Relaxed structures: Ga(010) on HfO2(110) (polar orthorhombic hafnia structure)

The metal film is strained to fit the substrate, and the learned potential PET-MAD placed it. DFT then relaxed the substrate's upper half and the film's two nearest planes, with the rest of the film rigid.

The strained film alone (72 Ga atoms), relaxed in r2SCAN+rVV10:
72
Lattice="-7.2482 5.0449 0 -7.2482 -10.0897 0 0 0 32.0115" pbc="T T F"
Ga -0.664 -0.892 16.145
Ga -11.712 -1.792 16.541
Ga -10.07 0.304 16.693
Ga -11.142 -6.753 16.862
Ga -2.964 0.649 16.871
Ga -7.145 -6.355 16.96
Ga -2.814 -2.084 17.05
Ga -11.119 -4.18 17.24
Ga -5.178 -3.219 17.267
Ga -6.377 2.456 17.271
Ga -7.587 -8.873 17.567
Ga -7.61 0.243 17.599
Ga -12.93 -5.454 18.843
Ga -9.28 -5.288 18.798
Ga -6.86 -4.465 18.826
Ga -9.63 -2.562 18.75
Ga -7.037 -1.884 18.794
Ga -4.507 -1.07 18.839
Ga -9.447 -7.781 18.945
Ga -4.263 -5.357 18.935
Ga -12.829 -2.733 18.916
Ga -1.019 -1.203 18.914
Ga -4.656 1.459 18.908
Ga -9.357 1.37 19.3
Ga -8.712 -8.222 21.292
Ga -6.308 -7.372 21.292
Ga -12.336 -5.699 21.292
Ga -6.295 -4.858 21.292
Ga -9.932 -4.85 21.292
Ga -3.892 -4.009 21.292
Ga -9.92 -2.336 21.292
Ga -7.516 -1.487 21.292
Ga -3.879 -1.495 21.292
Ga -1.476 -0.646 21.292
Ga -7.504 1.027 21.292
Ga -5.1 1.877 21.292
Ga -6.9 -9.483 22.717
Ga -10.524 -6.96 22.717
Ga -8.12 -6.111 22.717
Ga -4.483 -6.12 22.717
Ga -11.744 -3.589 22.717
Ga -8.108 -3.597 22.717
Ga -2.067 -2.756 22.717
Ga -5.704 -2.748 22.717
Ga -9.328 -0.225 22.717
Ga -5.691 -0.234 22.717
Ga -3.288 0.615 22.717
Ga -6.912 3.138 22.717
Ga -7.516 -9.054 25.074
Ga -11.14 -6.531 25.074
Ga -7.504 -6.54 25.074
Ga -5.1 -5.691 25.074
Ga -11.128 -4.017 25.074
Ga -8.724 -3.168 25.074
Ga -5.087 -3.177 25.074
Ga -2.684 -2.327 25.074
Ga -8.712 -0.654 25.074
Ga -6.308 0.195 25.074
Ga -2.671 0.187 25.074
Ga -6.295 2.709 25.074
Ga -9.328 -7.793 26.499
Ga -5.691 -7.801 26.499
Ga -12.952 -5.27 26.499
Ga -9.316 -5.279 26.499
Ga -6.912 -4.429 26.499
Ga -3.275 -4.438 26.499
Ga -10.536 -1.907 26.499
Ga -6.899 -1.915 26.499
Ga -4.496 -1.066 26.499
Ga -0.859 -1.075 26.499
Ga -4.483 1.448 26.499
Ga -8.12 1.456 26.499

The substrate's slab alone (36 Hf and 72 O atoms), relaxed in r2SCAN+rVV10:
108
Lattice="-7.2482 5.0449 0 -7.2482 -10.0897 0 0 0 32.0115" pbc="T T F"
O -6.848 -6.695 5.515
O -9.702 -3.844 5.5
O -6.848 -1.65 5.515
O -9.702 1.201 5.5
O -2.454 1.201 5.5
O -6.848 3.395 5.515
O -9.609 -6.276 5.672
O -9.609 -1.231 5.672
O -2.361 -1.231 5.672
Hf -11.287 -5.038 5.947
Hf -4.039 -5.038 5.947
Hf -4.039 0.007 5.947
Hf -7.954 -5.118 5.973
O -13.192 -4.218 6.04
O -5.944 -4.218 6.04
Hf -7.954 -0.073 5.973
Hf -0.706 -0.073 5.973
O -5.943 0.827 6.04
O -11.689 -6.856 6.796
O -11.689 -1.811 6.796
O -4.441 -1.812 6.796
Hf -9.733 -7.581 7.228
Hf -6.286 -7.548 7.247
Hf -9.733 -2.536 7.228
Hf -6.286 -2.503 7.247
Hf -2.484 -2.536 7.228
Hf -6.286 2.542 7.247
O -8.044 -8.823 7.596
O -8.044 -3.778 7.596
O -8.044 1.267 7.596
O -8.005 -6.28 7.702
O -10.879 -4.327 7.706
O -3.631 -4.327 7.706
O -8.005 -1.235 7.702
O -3.631 0.718 7.706
O -8.005 3.81 7.702
O -10.331 -6.873 9.101
O -13.146 -3.79 9.059
O -5.897 -3.79 9.059
O -10.331 -1.828 9.101
O -3.083 -1.828 9.101
O -5.897 1.255 9.059
O -5.811 -6.303 9.154
O -5.811 -1.258 9.154
O -5.811 3.787 9.154
Hf -7.611 -5.029 9.394
Hf -7.611 0.016 9.394
Hf -0.362 0.016 9.394
Hf -11.4 -5.067 9.566
Hf -4.152 -5.067 9.566
Hf -4.152 -0.022 9.566
O -9.432 -4.352 9.977
O -9.432 0.693 9.977
O -2.184 0.693 9.977
O -7.925 -6.874 10.413
O -7.925 -1.83 10.413
O -7.925 3.215 10.413
Hf -5.964 -7.589 10.815
Hf -5.964 -2.544 10.815
Hf -5.964 2.501 10.815
Hf -9.755 -7.55 10.987
Hf -9.755 -2.505 10.987
Hf -2.507 -2.505 10.987
O -11.555 -3.78 11.227
O -4.307 -3.78 11.227
O -4.307 1.264 11.227
O -7.035 -9.395 11.28
O -11.469 -6.312 11.321
O -7.035 -4.35 11.28
O -11.469 -1.267 11.321
O -4.221 -1.267 11.321
O -7.035 0.694 11.28
O -6.484 -6.848 12.676
O -9.361 -3.756 12.679
O -6.484 -1.803 12.676
O -9.361 1.289 12.679
O -2.113 1.289 12.679
O -6.484 3.242 12.676
O -9.322 -6.298 12.784
O -9.322 -1.254 12.784
O -2.074 -1.254 12.784
Hf -11.079 -5.023 13.134
Hf -3.831 -5.023 13.134
Hf -3.831 0.022 13.134
Hf -7.632 -5.057 13.153
Hf -7.632 -0.012 13.153
Hf -0.384 -0.012 13.153
O -12.924 -4.332 13.584
O -5.676 -4.332 13.584
O -5.676 0.713 13.584
O -11.421 -6.738 14.342
O -11.421 -1.693 14.342
O -4.173 -1.693 14.342
Hf -9.412 -7.639 14.407
Hf -6.078 -7.559 14.434
Hf -9.412 -2.594 14.407
Hf -2.164 -2.594 14.407
Hf -6.078 -2.514 14.434
Hf -6.078 2.53 14.434
O -7.757 -8.797 14.709
O -7.757 -3.752 14.709
O -7.757 1.293 14.709
O -7.664 -6.364 14.882
O -10.518 -4.17 14.865
O -3.27 -4.17 14.865
O -7.664 -1.319 14.882
O -3.27 0.875 14.865
O -7.664 3.726 14.882

The strained film alone (72 Ga atoms), relaxed in r2SCAN+rVV10:
72
Lattice="-7.2482 5.0449 0 -7.2482 -10.0897 0 0 0 32.0115" pbc="T T F"
Ga -8.205 -6.934 16.518
Ga -5.496 -6.308 16.523
Ga -11.829 -4.411 16.518
Ga -9.12 -3.786 16.523
Ga -5.789 -3.571 16.518
Ga -3.08 -2.945 16.523
Ga -9.413 -1.048 16.518
Ga -6.704 -0.423 16.523
Ga -3.372 -0.207 16.518
Ga -0.664 0.418 16.523
Ga -6.997 2.315 16.518
Ga -4.288 2.941 16.523
Ga -6.383 -8.207 18.357
Ga -10.007 -5.684 18.357
Ga -7.315 -5.056 18.361
Ga -3.966 -4.844 18.357
Ga -10.94 -2.533 18.361
Ga -7.591 -2.321 18.357
Ga -4.899 -1.693 18.361
Ga -1.55 -1.48 18.357
Ga -8.524 0.83 18.361
Ga -5.175 1.042 18.357
Ga -2.483 1.671 18.362
Ga -6.107 4.193 18.362
Ga -6.845 -7.889 20.823
Ga -10.47 -5.367 20.823
Ga -6.833 -5.375 20.823
Ga -4.429 -4.526 20.823
Ga -10.457 -2.853 20.823
Ga -8.053 -2.003 20.823
Ga -4.417 -2.012 20.823
Ga -2.013 -1.163 20.823
Ga -8.041 0.511 20.823
Ga -5.637 1.36 20.823
Ga -2.001 1.351 20.823
Ga -5.625 3.874 20.823
Ga -8.658 -6.628 22.248
Ga -5.021 -6.636 22.248
Ga -12.282 -4.105 22.248
Ga -8.645 -4.114 22.248
Ga -6.241 -3.265 22.248
Ga -2.605 -3.273 22.248
Ga -6.229 -0.751 22.248
Ga -9.866 -0.742 22.248
Ga -3.825 0.099 22.248
Ga -0.189 0.09 22.248
Ga -7.449 2.621 22.248
Ga -3.813 2.613 22.248
Ga -8.041 -7.057 24.605
Ga -5.637 -6.207 24.605
Ga -11.665 -4.534 24.605
Ga -9.262 -3.685 24.605
Ga -5.625 -3.693 24.605
Ga -3.221 -2.844 24.605
Ga -9.249 -1.171 24.605
Ga -6.845 -0.322 24.605
Ga -3.209 -0.33 24.605
Ga -0.805 0.519 24.605
Ga -6.833 2.192 24.605
Ga -4.429 3.041 24.605
Ga -6.229 -8.318 26.029
Ga -9.853 -5.795 26.029
Ga -3.813 -4.955 26.029
Ga -7.449 -4.946 26.029
Ga -11.074 -2.424 26.029
Ga -7.437 -2.432 26.029
Ga -5.033 -1.583 26.029
Ga -1.397 -1.591 26.029
Ga -8.658 0.939 26.029
Ga -5.021 0.931 26.029
Ga -2.617 1.78 26.029
Ga -6.242 4.303 26.029
